Relaxed structures from a DFT study of these cases:
- the reaction Hf(C2H5)2* + F* + C2H6(g) → Hf(C2H5)3* + HF(g) at a top Hf atom (originally bonded to 5 F and 1 O) on amorphous HfO2 with 6.7 F per nm²
- the reaction Hf(C2H5)3* + F* → Hf vacancy + HfF(C2H5)3(g) at a top Hf atom (originally bonded to 5 F and 1 O) on amorphous HfO2 with 6.7 F per nm²
- the reaction Hf* + 4 F* → Hf vacancy + HfF4(g) at a top Hf atom (originally bonded to 5 F and 1 O) on amorphous HfO2 with 6.7 F per nm²
- the reaction Hf* + 4 F* + 3 C2H6(g) → Hf vacancy + HfF(C2H5)3(g) + 3 HF(g) at a top Hf atom (originally bonded to 5 F and 1 O) on amorphous HfO2 with 6.7 F per nm²
- the reaction Hf(C2H5)2* + F* + Zn(C2H5)2(g) → Hf(C2H5)3* + ZnF(C2H5)(g) at a top Hf atom (originally bonded to 5 F and 1 O) on amorphous HfO2 with 6.7 F per nm²
- the reaction Hf* + 4 F* + 3 Zn(C2H5)2(g) → Hf vacancy + HfF(C2H5)3(g) + 3 ZnF(C2H5)(g) at a top Hf atom (originally bonded to 5 F and 1 O) on amorphous HfO2 with 6.7 F per nm²
- a top Hf atom (originally bonded to 5 F and 1 O) carrying 2 C2H5 (the surface has 2 F fewer) on amorphous HfO2 with 6.7 F per nm²
- a top Hf atom (originally bonded to 5 F and 1 O) carrying 3 C2H5 (the surface has 3 F fewer) on amorphous HfO2 with 6.7 F per nm²

They can include metastable forms and reference structures, such as a clean host or a free molecule. Learned potentials proposed many of the starting structures, and made any amorphous part.

A slab (C6F5H21Hf28O55), relaxed in r2SCAN+rVV10 with the first 49 atoms held:
115
Lattice="11.0452 0 0 -0.3012 10.8186 0 0 0 32.5" pbc="T T F"
H 3.936 6.808 6
O 4.147 7.473 6.655
H 0.503 1.544 7.021
H 2.618 3.776 7.005
O 1.034 0.885 7.479
O 1.971 3.436 7.627
H 6.892 8.544 7.691
O 1.544 9.102 7.869
O 9.528 8.735 8.066
Hf 3.057 7.979 8.209
H 4.377 10.627 8.22
O 2.018 6.307 8.3
O 4.565 9.685 8.312
O 6.901 8.257 8.61
Hf -0.088 9.996 8.559
O 10.165 4.413 8.75
Hf 2.333 1.742 8.914
O 4.261 1.958 8.916
Hf 1.026 4.792 8.981
H 6.879 6.044 8.958
O 9.872 0.572 9.287
O 6.962 5.309 9.578
O 7.571 2.533 9.751
Hf 8.725 8.243 9.782
O 1.72 0.124 9.932
Hf 5.617 9.168 10.042
O 1.548 3.061 10.13
Hf 8.717 4.309 10.109
O 3.958 7.954 10.117
Hf 5.618 2.347 10.356
O 9.403 6.454 10.389
O 10.53 9.066 10.431
O 5.564 0.263 10.567
Hf 8.797 1.012 10.78
O 7.66 9.826 10.836
O 0.983 5.385 10.872
O 5.046 4.194 10.951
O 6.887 7.56 10.973
O 9.74 2.813 11.216
Hf 6.206 5.764 11.69
O 1.466 8.172 11.661
Hf 0.733 10.249 11.7
Hf -0.152 6.857 11.828
Hf 0.517 3.438 11.92
O 7.726 4.499 11.956
O 4.279 2.079 12.061
O 6.846 1.814 12.203
Hf 3.387 7.977 12.179
O 5.192 9.052 12.168
O 9.949 0.186 12.27
O 4.17 6.141 12.346
O 0.983 1.499 12.353
Hf 5.156 0.316 12.648
O 10.297 5.037 12.61
O 2.772 10.193 12.588
Hf 4.033 3.972 12.805
O 9.403 8.101 12.802
Hf 7.386 8.697 12.753
O 2.046 4.102 13.191
O 6.765 6.871 13.443
O 6.691 10.451 13.522
Hf 7.384 3.174 13.606
O 5.775 4.389 13.64
O 0.417 9.898 13.726
O 0.388 6.852 13.936
Hf 10.747 1.066 13.998
O 2.983 8.088 14.238
O 8.811 1.784 14.321
O -0.037 3.144 14.256
O 3.799 2.742 14.532
O 4.447 0.12 14.559
Hf 10.29 5.127 14.591
O 8.302 4.735 14.725
Hf 10.131 8.608 14.76
Hf 2.218 10.105 14.762
O 7.94 8.709 14.888
O 1.551 1.183 15.033
O 6.422 1.9 15.01
Hf 1.92 3.311 15.125
Hf 7.835 0.219 15.174
O 3.357 5.224 15.347
Hf 7.479 6.568 15.294
Hf 1.908 6.825 15.399
O 9.56 10.536 15.372
O 9.48 6.814 15.629
H 4.591 7.908 15.741
O 0.851 5.01 15.841
H 6.185 8.393 15.825
O 0.969 8.62 15.85
Hf 4.629 1.629 15.891
C 5.51 7.665 16.279
F 3.388 0.019 16.661
F 6.58 0.103 16.758
F 5.245 3.551 16.751
Hf 4.693 5.537 16.786
F 2.885 2.639 16.862
H 7.654 3.364 17.049
F 2.975 6.959 17.137
H 9.061 4.396 17.298
C 7.161 5.464 17.375
C 8.029 4.22 17.611
H 7.761 6.358 17.658
C 5.417 8.035 17.77
H 4.723 8.859 17.939
H 6.43 5.488 18.206
H 6.397 8.31 18.162
H 5.058 7.224 18.432
H 3.032 4.48 18.522
H 8.065 3.943 18.668
C 3.933 5.036 18.829
H 5.184 3.288 19.247
H 3.557 5.911 19.366
C 4.772 4.16 19.761
H 5.619 4.712 20.179
H 4.191 3.787 20.61

A slab (C6F5H21Hf28O55), relaxed in r2SCAN+rVV10 with the first 49 atoms held:
115
Lattice="11.0452 0 0 -0.3012 10.8186 0 0 0 32.5" pbc="T T F"
H 3.936 6.808 6
O 4.147 7.473 6.655
H 0.503 1.544 7.021
H 2.618 3.776 7.005
O 1.034 0.885 7.479
O 1.971 3.436 7.627
H 6.892 8.544 7.691
O 1.544 9.102 7.869
O 9.528 8.735 8.066
Hf 3.057 7.979 8.209
H 4.377 10.627 8.22
O 2.018 6.307 8.3
O 4.565 9.685 8.312
O 6.901 8.257 8.61
Hf -0.088 9.996 8.559
O 10.165 4.413 8.75
Hf 2.333 1.742 8.914
O 4.261 1.958 8.916
Hf 1.026 4.792 8.981
H 6.879 6.044 8.958
O 9.872 0.572 9.287
O 6.962 5.309 9.578
O 7.571 2.533 9.751
Hf 8.725 8.243 9.782
O 1.72 0.124 9.932
Hf 5.617 9.168 10.042
O 1.548 3.061 10.13
Hf 8.717 4.309 10.109
O 3.958 7.954 10.117
Hf 5.618 2.347 10.356
O 9.403 6.454 10.389
O 10.53 9.066 10.431
O 5.564 0.263 10.567
Hf 8.797 1.012 10.78
O 7.66 9.826 10.836
O 0.983 5.385 10.872
O 5.046 4.194 10.951
O 6.887 7.56 10.973
O 9.74 2.813 11.216
Hf 6.206 5.764 11.69
O 1.466 8.172 11.661
Hf 0.733 10.249 11.7
Hf -0.152 6.857 11.828
Hf 0.517 3.438 11.92
O 7.726 4.499 11.956
O 4.279 2.079 12.061
O 6.846 1.814 12.203
Hf 3.387 7.977 12.179
O 5.192 9.052 12.168
O 9.949 0.186 12.27
O 4.17 6.141 12.345
O 0.983 1.499 12.353
Hf 5.155 0.317 12.648
O 10.297 5.037 12.61
O 2.772 10.193 12.588
Hf 4.033 3.972 12.806
O 9.403 8.101 12.802
Hf 7.386 8.697 12.753
O 2.046 4.101 13.191
O 6.765 6.871 13.443
O 6.691 10.451 13.523
Hf 7.385 3.174 13.605
O 5.776 4.389 13.64
O 0.416 9.897 13.726
O 0.388 6.852 13.936
Hf 10.747 1.066 13.998
O 2.982 8.088 14.238
O 8.811 1.784 14.321
O -0.037 3.144 14.255
O 3.799 2.742 14.533
O 4.447 0.119 14.559
Hf 10.29 5.127 14.591
O 8.302 4.735 14.725
Hf 10.13 8.608 14.76
Hf 2.218 10.104 14.763
O 7.94 8.708 14.888
O 1.551 1.182 15.033
O 6.422 1.901 15.008
Hf 1.921 3.309 15.124
Hf 7.833 0.221 15.174
O 3.358 5.224 15.346
Hf 7.479 6.568 15.294
Hf 1.908 6.825 15.399
O 9.559 10.536 15.372
O 9.48 6.814 15.628
H 4.591 7.912 15.74
O 0.852 5.009 15.841
H 6.188 8.39 15.825
O 0.969 8.62 15.849
Hf 4.631 1.627 15.892
C 5.509 7.665 16.279
F 3.387 0.018 16.661
F 6.571 0.109 16.755
F 5.246 3.55 16.751
Hf 4.693 5.536 16.786
F 2.886 2.637 16.862
H 7.649 3.361 17.056
F 2.975 6.958 17.137
H 9.058 4.392 17.294
C 7.16 5.463 17.376
C 8.027 4.22 17.612
H 7.762 6.357 17.658
C 5.416 8.038 17.77
H 4.721 8.86 17.937
H 6.43 5.489 18.208
H 6.396 8.315 18.161
H 5.059 7.227 18.433
H 3.027 4.485 18.519
H 8.067 3.946 18.67
C 3.931 5.035 18.828
H 5.167 3.276 19.245
H 3.559 5.912 19.366
C 4.764 4.153 19.759
H 5.617 4.697 20.176
H 4.181 3.785 20.609

A slab (C6F5H21Hf28O55), relaxed in r2SCAN+rVV10 with the first 49 atoms held:
115
Lattice="11.0452 0 0 -0.3012 10.8186 0 0 0 32.5" pbc="T T F"
H 3.936 6.808 6
O 4.147 7.473 6.655
H 0.503 1.544 7.021
H 2.618 3.776 7.005
O 1.034 0.885 7.479
O 1.971 3.436 7.627
H 6.892 8.544 7.691
O 1.544 9.102 7.869
O 9.528 8.735 8.066
Hf 3.057 7.979 8.209
H 4.377 10.627 8.22
O 2.018 6.307 8.3
O 4.565 9.685 8.312
O 6.901 8.257 8.61
Hf -0.088 9.996 8.559
O 10.165 4.413 8.75
Hf 2.333 1.742 8.914
O 4.261 1.958 8.916
Hf 1.026 4.792 8.981
H 6.879 6.044 8.958
O 9.872 0.572 9.287
O 6.962 5.309 9.578
O 7.571 2.533 9.751
Hf 8.725 8.243 9.782
O 1.72 0.124 9.932
Hf 5.617 9.168 10.042
O 1.548 3.061 10.13
Hf 8.717 4.309 10.109
O 3.958 7.954 10.117
Hf 5.618 2.347 10.356
O 9.403 6.454 10.389
O 10.53 9.066 10.431
O 5.564 0.263 10.567
Hf 8.797 1.012 10.78
O 7.66 9.826 10.836
O 0.983 5.385 10.872
O 5.046 4.194 10.951
O 6.887 7.56 10.973
O 9.74 2.813 11.216
Hf 6.206 5.764 11.69
O 1.466 8.172 11.661
Hf 0.733 10.249 11.7
Hf -0.152 6.857 11.828
Hf 0.517 3.438 11.92
O 7.726 4.499 11.956
O 4.279 2.079 12.061
O 6.846 1.814 12.203
Hf 3.387 7.977 12.179
O 5.192 9.052 12.168
O 9.976 0.193 12.255
O 4.177 6.149 12.341
O 1.018 1.503 12.367
O 10.297 5.039 12.616
O 2.793 10.205 12.598
Hf 5.142 0.319 12.696
Hf 4.019 3.983 12.796
O 9.405 8.098 12.785
Hf 7.372 8.707 12.755
O 2.03 4.153 13.179
O 6.759 6.882 13.453
Hf 7.404 3.177 13.606
O 5.78 4.365 13.624
O 6.631 10.427 13.575
O 0.418 9.886 13.68
O 0.392 6.868 13.935
Hf 10.779 1.078 13.995
O 2.994 8.094 14.215
O 8.857 1.792 14.279
O -0.019 3.146 14.259
O 3.764 2.811 14.506
Hf 10.295 5.135 14.595
O 4.352 0.175 14.722
O 8.303 4.752 14.73
Hf 10.149 8.596 14.738
Hf 2.197 10.082 14.658
O 7.992 8.725 14.859
O 1.583 1.148 15.085
O 6.512 1.873 15.103
Hf 1.922 3.322 15.12
Hf 7.939 0.198 15.184
Hf 7.498 6.603 15.305
O 9.643 10.533 15.342
O 3.392 5.332 15.354
Hf 1.926 6.831 15.4
O 9.503 6.823 15.634
H 4.651 8.047 15.734
O 0.866 5.034 15.832
O 1.011 8.672 15.818
Hf 4.715 1.813 15.947
H 6.268 8.486 15.865
C 5.554 7.782 16.292
F 5.29 3.722 16.701
Hf 4.704 5.683 16.81
F 2.866 2.782 16.858
F 6.97 10.784 16.978
H 7.705 3.479 17.076
F 2.981 7.075 17.131
H 9.094 4.531 17.343
C 7.183 5.576 17.403
F 4.429 0.664 17.474
C 8.061 4.34 17.644
H 7.766 6.478 17.694
C 5.444 8.146 17.784
H 4.784 8.999 17.949
H 6.437 5.582 18.221
H 6.426 8.385 18.191
H 5.042 7.345 18.437
H 2.998 4.657 18.509
H 8.089 4.058 18.699
C 3.932 5.145 18.834
H 5.015 3.274 19.179
H 3.61 6.016 19.411
C 4.722 4.178 19.717
H 5.636 4.636 20.106
H 4.14 3.853 20.585

A slab (C6F5H21Hf28O55), relaxed in r2SCAN+rVV10 with the first 49 atoms held:
115
Lattice="11.0452 0 0 -0.3012 10.8186 0 0 0 32.5" pbc="T T F"
H 3.936 6.808 6
O 4.147 7.473 6.655
H 0.503 1.544 7.021
H 2.618 3.776 7.005
O 1.034 0.885 7.479
O 1.971 3.436 7.627
H 6.892 8.544 7.691
O 1.544 9.102 7.869
O 9.528 8.735 8.066
Hf 3.057 7.979 8.209
H 4.377 10.627 8.22
O 2.018 6.307 8.3
O 4.565 9.685 8.312
O 6.901 8.257 8.61
Hf -0.088 9.996 8.559
O 10.165 4.413 8.75
Hf 2.333 1.742 8.914
O 4.261 1.958 8.916
Hf 1.026 4.792 8.981
H 6.879 6.044 8.958
O 9.872 0.572 9.287
O 6.962 5.309 9.578
O 7.571 2.533 9.751
Hf 8.725 8.243 9.782
O 1.72 0.124 9.932
Hf 5.617 9.168 10.042
O 1.548 3.061 10.13
Hf 8.717 4.309 10.109
O 3.958 7.954 10.117
Hf 5.618 2.347 10.356
O 9.403 6.454 10.389
O 10.53 9.066 10.431
O 5.564 0.263 10.567
Hf 8.797 1.012 10.78
O 7.66 9.826 10.836
O 0.983 5.385 10.872
O 5.046 4.194 10.951
O 6.887 7.56 10.973
O 9.74 2.813 11.216
Hf 6.206 5.764 11.69
O 1.466 8.172 11.661
Hf 0.733 10.249 11.7
Hf -0.152 6.857 11.828
Hf 0.517 3.438 11.92
O 7.726 4.499 11.956
O 4.279 2.079 12.061
O 6.846 1.814 12.203
Hf 3.387 7.977 12.179
O 5.192 9.052 12.168
O 9.943 0.192 12.27
O 0.977 1.5 12.357
O 4.181 6.143 12.355
O 10.295 5.043 12.613
O 2.764 10.192 12.584
Hf 5.173 0.325 12.651
Hf 7.386 8.689 12.75
Hf 4.034 3.964 12.805
O 9.407 8.114 12.816
O 2.047 4.095 13.187
O 6.846 6.833 13.408
O 6.709 10.454 13.501
Hf 7.392 3.18 13.609
O 5.772 4.384 13.656
O 0.404 9.905 13.72
O 0.408 6.854 13.946
Hf 10.731 1.066 13.999
O 2.968 8.078 14.234
O 8.8 1.778 14.345
O -0.046 3.149 14.255
O 3.787 2.73 14.529
O 4.444 0.102 14.551
Hf 10.3 5.145 14.597
Hf 2.212 10.105 14.738
O 8.308 4.736 14.771
Hf 10.132 8.61 14.764
O 7.868 8.687 14.916
O 1.533 1.182 15.037
O 6.403 1.875 14.959
Hf 1.909 3.303 15.119
Hf 7.8 0.206 15.176
Hf 7.477 6.603 15.29
O 3.31 5.195 15.353
Hf 1.941 6.846 15.447
O 9.528 10.517 15.365
O 9.491 6.827 15.63
F 5.486 7.174 15.774
O 0.957 8.65 15.84
Hf 4.631 1.61 15.886
O 0.849 5.019 15.856
F 3.365 0.025 16.654
F 6.5 0.138 16.747
F 5.293 3.509 16.697
Hf 4.662 5.485 16.736
F 2.889 2.661 16.861
H 3.316 8.353 16.897
H 7.973 5.129 17.297
C 7.045 5.701 17.423
C 3.225 7.37 17.388
H 7.685 7.848 17.357
H 1.094 6.871 17.846
H 4.111 7.419 18.038
C 7.331 7.075 18.062
H 6.509 5.085 18.157
C 1.978 7.357 18.297
H 6.429 7.506 18.503
H 1.656 8.363 18.565
H 2.944 4.804 18.771
C 4.036 4.915 18.829
H 8.102 7.028 18.834
H 4.281 2.754 18.951
H 2.171 6.784 19.202
H 5.701 3.636 19.497
C 4.607 3.65 19.481
H 4.192 5.766 19.508
H 4.275 3.538 20.519
